Relaxed structures from a DFT study of atomic H adsorbed on Si-terminated CoSi2(111) precovered with 4.0 (Cp) per nm²

They can include metastable forms and reference structures, such as a clean host or a free molecule. Learned potentials proposed many of the starting structures, and made any amorphous part.

A slab (C30Co48H31Si96), relaxed in rev-vdW-DF2 with the first 72 atoms held:
205
Lattice="13.1029 0 0 -6.5515 11.3475 0 0 0 30" pbc="T T F"
Si 4.368 0 6
Si 10.919 0 6
Si 1.092 1.891 6
Si 7.643 1.891 6
Si -2.184 3.783 6
Si 4.368 3.783 6
Si 1.092 5.674 6
Si 7.643 5.674 6
Si -2.184 7.565 6
Si 4.368 7.565 6
Si -5.46 9.456 6
Si 1.092 9.456 6
Co 2.184 0 6.772
Co 8.735 0 6.772
Co -1.092 1.891 6.772
Co 5.46 1.891 6.772
Co 2.184 3.783 6.772
Co 8.735 3.783 6.772
Co -1.092 5.674 6.772
Co 5.459 5.674 6.772
Co -4.368 7.565 6.772
Co 2.184 7.565 6.772
Co -1.092 9.456 6.772
Co 5.459 9.456 6.772
Si 0 0 7.544
Si 6.551 0 7.544
Si 3.276 1.891 7.544
Si 9.827 1.891 7.544
Si 0 3.783 7.544
Si 6.551 3.783 7.544
Si -3.276 5.674 7.544
Si 3.276 5.674 7.544
Si 0 7.565 7.544
Si 6.551 7.565 7.544
Si -3.276 9.456 7.544
Si 3.276 9.456 7.544
Si 2.184 0 9.088
Si 8.735 0 9.088
Si -1.092 1.891 9.088
Si 5.46 1.891 9.088
Si 2.184 3.783 9.088
Si 8.735 3.783 9.088
Si -1.092 5.674 9.088
Si 5.459 5.674 9.088
Si -4.368 7.565 9.088
Si 2.184 7.565 9.088
Si -1.092 9.456 9.088
Si 5.459 9.456 9.088
Co 0 0 9.861
Co 6.551 0 9.861
Co 3.276 1.891 9.861
Co 9.827 1.891 9.861
Co 0 3.783 9.861
Co 6.551 3.783 9.861
Co -3.276 5.674 9.861
Co 3.276 5.674 9.861
Co 0 7.565 9.861
Co 6.551 7.565 9.861
Co -3.276 9.456 9.861
Co 3.276 9.456 9.861
Si 4.368 0 10.633
Si 10.919 0 10.633
Si 1.092 1.891 10.633
Si 7.643 1.891 10.633
Si -2.184 3.783 10.633
Si 4.368 3.783 10.633
Si 1.092 5.674 10.633
Si 7.643 5.674 10.633
Si -2.184 7.565 10.633
Si 4.368 7.565 10.633
Si -5.46 9.456 10.633
Si 1.092 9.456 10.633
Si 6.544 0.006 12.178
Si 3.264 1.877 12.18
Si 9.847 1.89 12.169
Si 0.001 3.764 12.17
Si 6.546 3.813 12.169
Si -3.267 5.68 12.185
Si 3.274 5.677 12.179
Si -0.017 7.585 12.168
Si 6.56 7.551 12.177
Si -3.263 9.443 12.181
Si 3.287 9.468 12.174
Si -6.54 11.332 12.18
Co 7.649 1.922 12.899
Co -2.166 3.765 12.937
Co 4.367 3.782 12.945
Co 1.07 5.683 12.902
Co 4.369 7.565 12.943
Co -5.448 9.436 12.945
Co 1.086 9.464 12.949
Co 10.942 0.021 13
Co 1.071 1.881 12.994
Co 7.656 5.679 12.977
Co -2.18 7.571 12.991
Co -2.183 11.335 12.965
Si 8.731 0.018 13.62
Si 2.177 3.791 13.633
Si 5.452 1.895 13.659
Si 8.738 3.801 13.699
Si -1.097 5.687 13.707
Si 5.461 5.677 13.716
Si 2.183 7.578 13.658
Si 5.473 9.442 13.674
Si -4.367 11.323 13.681
Si -1.076 1.881 13.808
Si -4.357 7.556 13.757
Si -1.082 9.46 13.762
Si 7.609 1.916 15.16
Si -2.179 3.78 15.172
Si 1.095 5.713 15.165
Si 1.119 1.806 15.337
Si 4.379 3.765 15.284
Si 7.599 5.64 15.309
Si -2.105 7.587 15.329
Si 4.372 7.563 15.285
Si -5.439 9.418 15.287
Si 1.133 9.448 15.286
Si -2.167 11.316 15.32
Si 4.464 11.306 15.339
Co 8.769 0.037 15.87
Co 5.466 1.89 15.941
Co 2.172 3.781 15.893
Co 2.178 7.556 15.938
Co 5.49 9.41 15.936
Co -4.339 11.296 15.945
Co 8.756 3.749 16.031
Co -1.069 5.623 16.04
Co 5.395 5.667 16.058
Co -4.339 7.535 16.085
Co -0.994 9.488 16.143
Co -1.07 1.883 16.27
Si 9.79 1.873 16.447
Si 0.064 3.81 16.454
Si 6.635 0.089 16.572
Si 3.202 5.668 16.573
Si 6.567 3.752 16.73
Si -3.279 5.685 16.688
Si 3.29 1.925 16.803
Si 0.032 7.501 16.803
Si 6.572 7.569 16.765
Si -3.288 9.447 16.768
Si 3.28 9.488 16.772
Si -6.482 11.246 16.914
H 9.011 7.054 17.542
C 9.775 3.234 18.012
C -1.172 4.524 17.999
C 10.977 2.245 18.066
C -0.864 2.996 18.063
C 5.255 5.634 18.137
C 10.392 4.649 18.196
C -0.873 9.425 18.22
H 1.674 9.395 18.418
C 6.087 4.408 18.529
C -2.367 9.423 18.535
H 4.27 5.6 18.65
C 6.068 6.865 18.554
H 10.882 1.388 18.738
H 9.006 2.979 18.75
H -0.58 5.078 18.735
C -0.33 8.058 18.671
H 7.763 9 18.705
C 2.725 9.586 18.684
H -0.335 10.256 18.712
H 2.246 1.173 18.815
C 3.059 1.927 18.77
H -0.084 2.666 18.756
H 5.443 10.37 18.835
C 6.44 10.844 18.894
H 5.521 3.587 18.986
H 5.492 7.673 19.029
H -2.744 10.337 19.011
H 8.964 0.441 19.121
H 1.793 3.807 19.058
H 10.152 5.039 19.201
H 0.613 8.058 19.234
H 3.32 7.495 19.344
C -2.58 8.191 19.319
C -5.59 9.89 19.279
H 4.819 0.614 19.432
C 2.615 3.192 19.419
C 7.175 4.959 19.363
C 7.163 6.312 19.377
C -1.458 7.442 19.396
C 2.835 10.844 19.459
C 4.208 1.494 19.616
C 3.294 8.556 19.584
H -3.533 7.925 19.773
H 7.886 4.34 19.912
H 7.859 6.935 19.937
C -0.057 0.52 19.974
H -1.377 6.511 19.957
H 12.332 1.324 20.115
C -4.969 10.333 20.411
C 3.391 3.442 20.509
C 4.38 2.384 20.633
C 3.738 9.16 20.724
C 3.436 10.578 20.654
C 0.939 0.206 20.849
H -4.13 9.861 20.919
H 3.3 4.296 21.181
H 5.146 2.33 21.406
H 3.655 11.299 21.442
H 4.235 8.668 21.561
H 1.211 0.773 21.739

A slab (C30Co48H31Si96), relaxed in rev-vdW-DF2 with the first 72 atoms held:
205
Lattice="13.1029 0 0 -6.5515 11.3475 0 0 0 30" pbc="T T F"
Si 4.368 0 6
Si 10.919 0 6
Si 1.092 1.891 6
Si 7.643 1.891 6
Si -2.184 3.783 6
Si 4.368 3.783 6
Si 1.092 5.674 6
Si 7.643 5.674 6
Si -2.184 7.565 6
Si 4.368 7.565 6
Si -5.46 9.456 6
Si 1.092 9.456 6
Co 2.184 0 6.772
Co 8.735 0 6.772
Co -1.092 1.891 6.772
Co 5.46 1.891 6.772
Co 2.184 3.783 6.772
Co 8.735 3.783 6.772
Co -1.092 5.674 6.772
Co 5.459 5.674 6.772
Co -4.368 7.565 6.772
Co 2.184 7.565 6.772
Co -1.092 9.456 6.772
Co 5.459 9.456 6.772
Si 0 0 7.544
Si 6.551 0 7.544
Si 3.276 1.891 7.544
Si 9.827 1.891 7.544
Si 0 3.783 7.544
Si 6.551 3.783 7.544
Si -3.276 5.674 7.544
Si 3.276 5.674 7.544
Si 0 7.565 7.544
Si 6.551 7.565 7.544
Si -3.276 9.456 7.544
Si 3.276 9.456 7.544
Si 2.184 0 9.088
Si 8.735 0 9.088
Si -1.092 1.891 9.088
Si 5.46 1.891 9.088
Si 2.184 3.783 9.088
Si 8.735 3.783 9.088
Si -1.092 5.674 9.088
Si 5.459 5.674 9.088
Si -4.368 7.565 9.088
Si 2.184 7.565 9.088
Si -1.092 9.456 9.088
Si 5.459 9.456 9.088
Co 0 0 9.861
Co 6.551 0 9.861
Co 3.276 1.891 9.861
Co 9.827 1.891 9.861
Co 0 3.783 9.861
Co 6.551 3.783 9.861
Co -3.276 5.674 9.861
Co 3.276 5.674 9.861
Co 0 7.565 9.861
Co 6.551 7.565 9.861
Co -3.276 9.456 9.861
Co 3.276 9.456 9.861
Si 4.368 0 10.633
Si 10.919 0 10.633
Si 1.092 1.891 10.633
Si 7.643 1.891 10.633
Si -2.184 3.783 10.633
Si 4.368 3.783 10.633
Si 1.092 5.674 10.633
Si 7.643 5.674 10.633
Si -2.184 7.565 10.633
Si 4.368 7.565 10.633
Si -5.46 9.456 10.633
Si 1.092 9.456 10.633
Si -0.005 0.013 12.182
Si 3.271 1.885 12.179
Si 9.825 1.897 12.179
Si 0.025 3.783 12.171
Si 6.55 3.764 12.18
Si -3.275 5.693 12.166
Si 3.28 5.665 12.166
Si 0.017 7.573 12.18
Si 6.559 7.572 12.179
Si -3.274 9.439 12.177
Si 3.263 9.478 12.168
Si 0.006 11.34 12.185
Co -2.168 3.804 12.901
Co 1.117 5.661 12.941
Co 7.649 5.673 12.946
Co 4.353 7.584 12.898
Co -5.459 9.462 12.935
Co -2.198 11.34 12.922
Co 10.884 0.009 12.979
Co 1.108 1.906 12.992
Co 7.658 1.868 12.983
Co 4.348 3.776 12.98
Co -2.172 7.56 12.968
Co 1.111 9.476 13.004
Si -1.092 1.903 13.644
Si 5.458 5.684 13.619
Si 5.452 1.87 13.661
Si 8.741 3.788 13.657
Si -1.082 5.686 13.695
Si -4.36 7.569 13.716
Si 2.19 7.576 13.706
Si -1.096 9.453 13.667
Si 5.463 9.477 13.668
Si -4.366 11.335 13.733
Si 8.739 0.002 13.829
Si 2.198 3.767 13.801
Si 10.902 3.791 15.159
Si 1.102 5.676 15.177
Si 4.394 7.606 15.158
Si -2.23 11.333 15.249
Si 1.191 1.83 15.317
Si 7.666 1.878 15.319
Si 4.403 3.7 15.315
Si 7.675 5.663 15.291
Si -2.213 7.517 15.315
Si -5.44 9.442 15.251
Si 1.19 9.443 15.34
Si 4.355 11.329 15.317
Co 5.487 1.841 15.925
Co -1.048 1.893 15.901
Co 8.755 3.78 15.938
Co 5.462 5.674 15.874
Co -1.052 9.437 15.927
Co 5.479 9.463 15.948
Co -1.053 5.612 16.021
Co 2.239 7.51 16.047
Co 8.69 7.563 16.07
Co -4.352 11.283 16.079
Co 8.769 0.018 16.316
Co 2.219 3.758 16.26
Si 3.355 5.687 16.436
Si -0.024 3.737 16.46
Si 9.93 2.001 16.593
Si 6.488 7.565 16.561
Si -0.055 11.313 16.605
Si -3.242 5.636 16.738
Si -0.014 7.596 16.683
Si 13.089 0.011 16.84
Si 6.572 3.814 16.785
Si -3.17 9.43 16.779
Si 3.372 9.372 16.817
Si 3.383 1.807 16.933
H -4.83 11.103 17.511
C 2.431 4.891 18.044
C -0.034 5.102 18.013
C 2.103 6.415 17.98
C 1.178 4.124 18.068
C 0.566 6.522 18.183
C 8.649 7.499 18.151
C 2.659 11.244 18.312
C 1.186 11.321 18.374
C 9.444 6.25 18.556
C -3.602 8.707 18.566
H 4.96 11.23 18.556
H 9.782 0.733 18.736
H 7.293 0.926 18.685
C 6.345 3.861 18.748
H 3.221 4.58 18.734
H 2.696 6.964 18.719
H 7.66 7.497 18.652
C 3.048 9.848 18.749
H -2.075 10.916 18.695
C 12.572 0.068 18.755
H 5.505 3.137 18.8
H 1.105 3.277 18.757
H -0.801 4.843 18.751
H 2.259 1.091 18.945
C 3.286 1.492 18.936
H 8.854 5.446 19.012
H 5.13 5.782 18.986
H -4.163 9.514 19.062
C 0.752 10.094 19.066
H -0.764 2.275 19.229
H 0.319 6.913 19.186
C 4.307 0.468 19.283
C 1.813 9.285 19.303
H 6.657 9.313 19.336
H 3.967 9.714 19.332
H -0.281 9.877 19.32
C 5.923 5.146 19.376
C -2.56 6.773 19.395
C -2.519 8.124 19.388
C -0.342 1.318 19.531
H 8.038 2.496 19.481
C 7.452 3.399 19.631
C 6.647 10.371 19.596
H 1.761 8.333 19.826
H -1.803 8.726 19.949
C 3.443 2.503 20.018
H -1.88 6.137 19.964
H 2.779 3.346 20.186
C 4.992 0.862 20.395
C 6.672 5.377 20.489
C 7.622 4.289 20.649
C 0.35 1.032 20.671
C -5.913 10.957 20.703
H 5.818 0.331 20.869
C 4.436 2.113 20.866
H 6.587 6.238 21.153
H 0.651 1.743 21.44
H 8.36 4.213 21.448
H -5.351 10.452 21.488
H 4.763 2.648 21.757

A slab (C30Co48H31Si96), relaxed in rev-vdW-DF2 with the first 72 atoms held:
205
Lattice="13.1029 0 0 -6.5515 11.3475 0 0 0 30" pbc="T T F"
Si 4.368 0 6
Si 10.919 0 6
Si 1.092 1.891 6
Si 7.643 1.891 6
Si -2.184 3.783 6
Si 4.368 3.783 6
Si 1.092 5.674 6
Si 7.643 5.674 6
Si -2.184 7.565 6
Si 4.368 7.565 6
Si -5.46 9.456 6
Si 1.092 9.456 6
Co 2.184 0 6.772
Co 8.735 0 6.772
Co -1.092 1.891 6.772
Co 5.46 1.891 6.772
Co 2.184 3.783 6.772
Co 8.735 3.783 6.772
Co -1.092 5.674 6.772
Co 5.459 5.674 6.772
Co -4.368 7.565 6.772
Co 2.184 7.565 6.772
Co -1.092 9.456 6.772
Co 5.459 9.456 6.772
Si 0 0 7.544
Si 6.551 0 7.544
Si 3.276 1.891 7.544
Si 9.827 1.891 7.544
Si 0 3.783 7.544
Si 6.551 3.783 7.544
Si -3.276 5.674 7.544
Si 3.276 5.674 7.544
Si 0 7.565 7.544
Si 6.551 7.565 7.544
Si -3.276 9.456 7.544
Si 3.276 9.456 7.544
Si 2.184 0 9.088
Si 8.735 0 9.088
Si -1.092 1.891 9.088
Si 5.46 1.891 9.088
Si 2.184 3.783 9.088
Si 8.735 3.783 9.088
Si -1.092 5.674 9.088
Si 5.459 5.674 9.088
Si -4.368 7.565 9.088
Si 2.184 7.565 9.088
Si -1.092 9.456 9.088
Si 5.459 9.456 9.088
Co 0 0 9.861
Co 6.551 0 9.861
Co 3.276 1.891 9.861
Co 9.827 1.891 9.861
Co 0 3.783 9.861
Co 6.551 3.783 9.861
Co -3.276 5.674 9.861
Co 3.276 5.674 9.861
Co 0 7.565 9.861
Co 6.551 7.565 9.861
Co -3.276 9.456 9.861
Co 3.276 9.456 9.861
Si 4.368 0 10.633
Si 10.919 0 10.633
Si 1.092 1.891 10.633
Si 7.643 1.891 10.633
Si -2.184 3.783 10.633
Si 4.368 3.783 10.633
Si 1.092 5.674 10.633
Si 7.643 5.674 10.633
Si -2.184 7.565 10.633
Si 4.368 7.565 10.633
Si -5.46 9.456 10.633
Si 1.092 9.456 10.633
Si 6.556 0.003 12.174
Si 3.263 1.913 12.173
Si 9.823 1.877 12.169
Si 0.008 3.781 12.182
Si 6.563 3.785 12.178
Si 3.283 5.664 12.172
Si 9.813 5.688 12.166
Si 0.014 7.578 12.175
Si 6.57 7.561 12.178
Si -3.287 9.461 12.175
Si 3.279 9.451 12.176
Si 6.542 11.332 12.182
Co 4.354 0.028 12.907
Co 7.657 1.876 12.946
Co 10.9 3.79 12.897
Co -2.191 7.568 12.934
Co 4.373 7.566 12.941
Co 1.092 1.881 12.958
Co 4.375 3.777 12.969
Co 1.096 5.676 12.95
Co 7.653 5.681 12.998
Co -5.455 9.453 12.976
Co 1.113 9.483 12.995
Co 4.342 11.34 12.986
Si 12.003 1.898 13.63
Si -1.101 9.476 13.622
Si 2.172 0.002 13.726
Si 5.46 1.904 13.707
Si 2.187 3.779 13.713
Si 8.736 3.793 13.712
Si -1.09 5.685 13.655
Si 5.46 5.669 13.663
Si 2.194 7.56 13.675
Si 5.461 9.446 13.683
Si -4.352 7.572 13.759
Si 2.198 11.341 13.81
Si 4.34 0.021 15.166
Si 7.647 1.9 15.185
Si -2.166 3.82 15.161
Si 1.13 1.838 15.302
Si 4.341 3.747 15.318
Si 1.12 5.667 15.298
Si 7.755 5.694 15.347
Si -2.115 7.537 15.254
Si 4.385 7.565 15.286
Si -5.428 9.422 15.308
Si 1.193 9.417 15.335
Si 4.397 11.269 15.323
Co -1.09 1.889 15.886
Co -1.077 5.663 15.934
Co 5.509 5.661 15.92
Co 2.224 7.52 15.94
Co -1.055 9.487 15.871
Co 5.489 1.841 16.042
Co 8.788 3.728 16.046
Co 5.51 9.427 15.952
Co 2.136 3.758 16.053
Co -4.24 7.611 16.141
Co -4.342 11.33 16.081
Co 2.208 11.344 16.276
Si 9.907 1.914 16.459
Si -0.036 11.315 16.475
Si -0.061 3.773 16.559
Si -3.149 9.501 16.57
Si 6.544 3.832 16.688
Si 3.356 5.661 16.737
Si 6.546 7.531 16.716
Si -0.002 0.047 16.837
Si 3.315 1.892 16.761
Si -3.215 5.615 16.801
Si 0.012 7.601 16.775
Si 3.359 9.367 16.904
H -3.939 10.732 17.522
C 6.502 1.372 18.02
C 8.659 2.652 17.999
C 7.7 0.375 18.076
C 8.965 1.123 18.067
C 2.047 3.739 18.135
C 7.124 2.781 18.199
C -4.143 7.584 18.221
H -1.565 7.497 18.433
C 2.855 4.973 18.539
C 7.462 7.538 18.49
C 2.878 2.516 18.562
H 1.056 3.713 18.635
H 9.257 3.2 18.736
C -3.587 6.216 18.661
H 4.511 7.105 18.673
C -0.51 7.673 18.693
H -3.638 8.416 18.748
C 12.808 0.094 18.798
H 9.74 0.797 18.77
H 5.734 1.123 18.762
H 2.185 8.465 18.813
H 5.397 10.742 18.84
H 1.057 10.876 18.762
C 3.182 8.94 18.876
H 2.3 1.707 19.031
H 11.657 2.061 18.991
H 2.273 5.789 18.992
H 7.035 8.436 18.954
H 6.882 3.184 19.198
H -2.65 6.217 19.234
C 7.247 6.289 19.242
H -0.801 9.871 19.165
H 0.077 5.567 19.314
C 4.254 7.985 19.258
C -0.675 1.409 19.396
C 3.951 3.086 19.405
C 3.94 4.438 19.388
C 8.386 5.571 19.353
C -0.388 8.917 19.488
H 6.281 5.988 19.64
C 0.055 6.624 19.573
H -5.213 10.032 19.573
C -5.754 10.967 19.691
H 8.473 4.633 19.901
H 4.649 2.481 19.985
H 4.62 5.073 19.953
C 3.228 9.954 19.966
H 2.514 10.758 20.107
C 4.863 8.415 20.401
C 0.094 1.65 20.492
C 1.009 0.535 20.677
C 0.505 7.205 20.724
C 0.212 8.626 20.678
C 4.214 9.629 20.848
H 5.698 7.935 20.911
H 0.045 2.533 21.129
H 1.75 0.457 21.473
H 1.002 6.696 21.55
H 0.438 9.332 21.478
H 4.476 10.185 21.747

A slab (C30Co48H31Si96), relaxed in rev-vdW-DF2 with the first 72 atoms held:
205
Lattice="13.1029 0 0 -6.5515 11.3475 0 0 0 30" pbc="T T F"
Si 4.368 0 6
Si 10.919 0 6
Si 1.092 1.891 6
Si 7.643 1.891 6
Si -2.184 3.783 6
Si 4.368 3.783 6
Si 1.092 5.674 6
Si 7.643 5.674 6
Si -2.184 7.565 6
Si 4.368 7.565 6
Si -5.46 9.456 6
Si 1.092 9.456 6
Co 2.184 0 6.772
Co 8.735 0 6.772
Co -1.092 1.891 6.772
Co 5.46 1.891 6.772
Co 2.184 3.783 6.772
Co 8.735 3.783 6.772
Co -1.092 5.674 6.772
Co 5.459 5.674 6.772
Co -4.368 7.565 6.772
Co 2.184 7.565 6.772
Co -1.092 9.456 6.772
Co 5.459 9.456 6.772
Si 0 0 7.544
Si 6.551 0 7.544
Si 3.276 1.891 7.544
Si 9.827 1.891 7.544
Si 0 3.783 7.544
Si 6.551 3.783 7.544
Si -3.276 5.674 7.544
Si 3.276 5.674 7.544
Si 0 7.565 7.544
Si 6.551 7.565 7.544
Si -3.276 9.456 7.544
Si 3.276 9.456 7.544
Si 2.184 0 9.088
Si 8.735 0 9.088
Si -1.092 1.891 9.088
Si 5.46 1.891 9.088
Si 2.184 3.783 9.088
Si 8.735 3.783 9.088
Si -1.092 5.674 9.088
Si 5.459 5.674 9.088
Si -4.368 7.565 9.088
Si 2.184 7.565 9.088
Si -1.092 9.456 9.088
Si 5.459 9.456 9.088
Co 0 0 9.861
Co 6.551 0 9.861
Co 3.276 1.891 9.861
Co 9.827 1.891 9.861
Co 0 3.783 9.861
Co 6.551 3.783 9.861
Co -3.276 5.674 9.861
Co 3.276 5.674 9.861
Co 0 7.565 9.861
Co 6.551 7.565 9.861
Co -3.276 9.456 9.861
Co 3.276 9.456 9.861
Si 4.368 0 10.633
Si 10.919 0 10.633
Si 1.092 1.891 10.633
Si 7.643 1.891 10.633
Si -2.184 3.783 10.633
Si 4.368 3.783 10.633
Si 1.092 5.674 10.633
Si 7.643 5.674 10.633
Si -2.184 7.565 10.633
Si 4.368 7.565 10.633
Si -5.46 9.456 10.633
Si 1.092 9.456 10.633
Si 6.551 0.03 12.167
Si 3.282 1.896 12.178
Si 9.844 1.899 12.183
Si -0.003 3.804 12.166
Si 6.563 3.776 12.175
Si -3.256 5.666 12.183
Si 3.271 5.685 12.179
Si -0.004 7.57 12.18
Si 6.554 7.565 12.18
Si -3.281 9.43 12.185
Si 3.291 9.461 12.168
Si 6.552 11.33 12.169
Co 1.075 1.903 12.896
Co 4.373 3.786 12.945
Co 7.657 5.685 12.918
Co 1.096 9.486 12.9
Co -2.18 11.342 12.935
Co 4.387 11.33 12.941
Co 7.657 1.896 12.977
Co -2.154 3.798 12.99
Co 1.064 5.685 12.993
Co -2.169 7.54 12.977
Co 4.381 7.587 12.986
Co 7.628 9.447 12.988
Si 2.186 0.006 13.619
Si 2.18 7.589 13.628
Si 8.739 0.014 13.699
Si -1.089 1.897 13.704
Si 5.464 1.889 13.713
Si 2.187 3.794 13.659
Si 8.747 3.787 13.675
Si 5.472 5.669 13.662
Si -4.362 7.554 13.735
Si -1.098 9.461 13.664
Si -1.09 5.674 13.827
Si 5.476 9.44 13.804
Si 1.101 1.912 15.153
Si 7.635 5.66 15.229
Si 1.045 9.473 15.16
Si 4.363 11.345 15.177
Si 7.605 1.85 15.33
Si -2.095 3.752 15.321
Si 4.378 3.764 15.294
Si 1.078 5.643 15.339
Si -2.183 7.537 15.295
Si 4.446 7.503 15.321
Si 7.674 9.342 15.322
Si -2.176 11.329 15.271
Co 2.18 3.76 15.931
Co 8.775 3.773 15.941
Co 5.495 5.612 15.927
Co 2.195 7.575 15.879
Co -4.389 11.329 15.875
Co 12.049 1.823 16.049
Co -1.115 9.444 15.952
Co 2.206 11.289 16.027
Co 5.401 1.868 16.064
Co 8.755 7.51 16.078
Co -1.07 5.679 16.312
Co 5.476 9.42 16.267
Si 3.232 9.412 16.443
Si -6.49 11.345 16.446
Si 3.198 1.869 16.554
Si 9.786 5.614 16.649
Si 0.074 7.675 16.581
Si 9.793 1.928 16.697
Si 0.013 11.297 16.738
Si 0.083 3.684 16.807
Si 6.623 3.769 16.754
Si 3.291 5.685 16.766
Si -3.277 9.515 16.842
Si 6.58 7.442 16.931
H 8.961 7.074 17.529
C 11.928 0.724 17.989
C 3.219 10.794 18.002
C 5.325 1.846 18.148
C 4.415 9.796 18.059
C 5.682 10.542 18.054
C 10.392 0.854 18.19
C -0.576 5.536 18.295
C -2.05 5.629 18.387
C 6.131 0.606 18.548
H 1.772 5.478 18.457
H 4.333 1.837 18.641
C 6.161 3.06 18.555
H -0.576 1.267 18.728
C -0.189 4.144 18.745
H 7.732 5.162 18.704
C 2.81 5.749 18.697
H 0.015 6.37 18.698
H -2.459 6.592 18.711
H 4.317 8.947 18.742
H 2.447 10.539 18.737
C -3.529 9.639 18.804
H 6.459 10.217 18.754
H 5.428 6.543 18.876
C 6.426 7.013 18.905
H -4.404 8.959 18.858
H 1.882 0.257 19.02
H 5.607 3.873 19.047
H -1.001 11.147 19.015
C -2.475 4.416 19.114
H 2.393 7.941 19.112
H 10.153 1.242 19.196
C -1.417 3.601 19.335
H 0.742 4.012 19.309
C 7.506 6.063 19.273
C 7.24 1.14 19.362
C 7.266 2.493 19.354
H 3.498 3.694 19.381
H 9.599 4.212 19.395
C -3.9 10.944 19.418
C 2.846 7.016 19.466
C 3.425 4.756 19.608
H -1.905 8.204 19.56
C -2.451 9.135 19.7
H 7.941 0.512 19.915
H -1.466 2.655 19.871
H 7.99 3.103 19.895
C 6.526 8.057 19.965
H 5.816 8.864 20.117
C 8.183 6.532 20.36
C -3.154 11.15 20.538
C 3.444 6.787 20.671
C -2.25 10.025 20.711
C 3.815 5.386 20.754
H 9.047 6.067 20.835
C 7.561 7.764 20.8
H 3.34 0.667 21.2
H 3.618 7.523 21.455
H -1.522 9.925 21.517
H 4.318 4.923 21.604
H 7.874 8.352 21.663
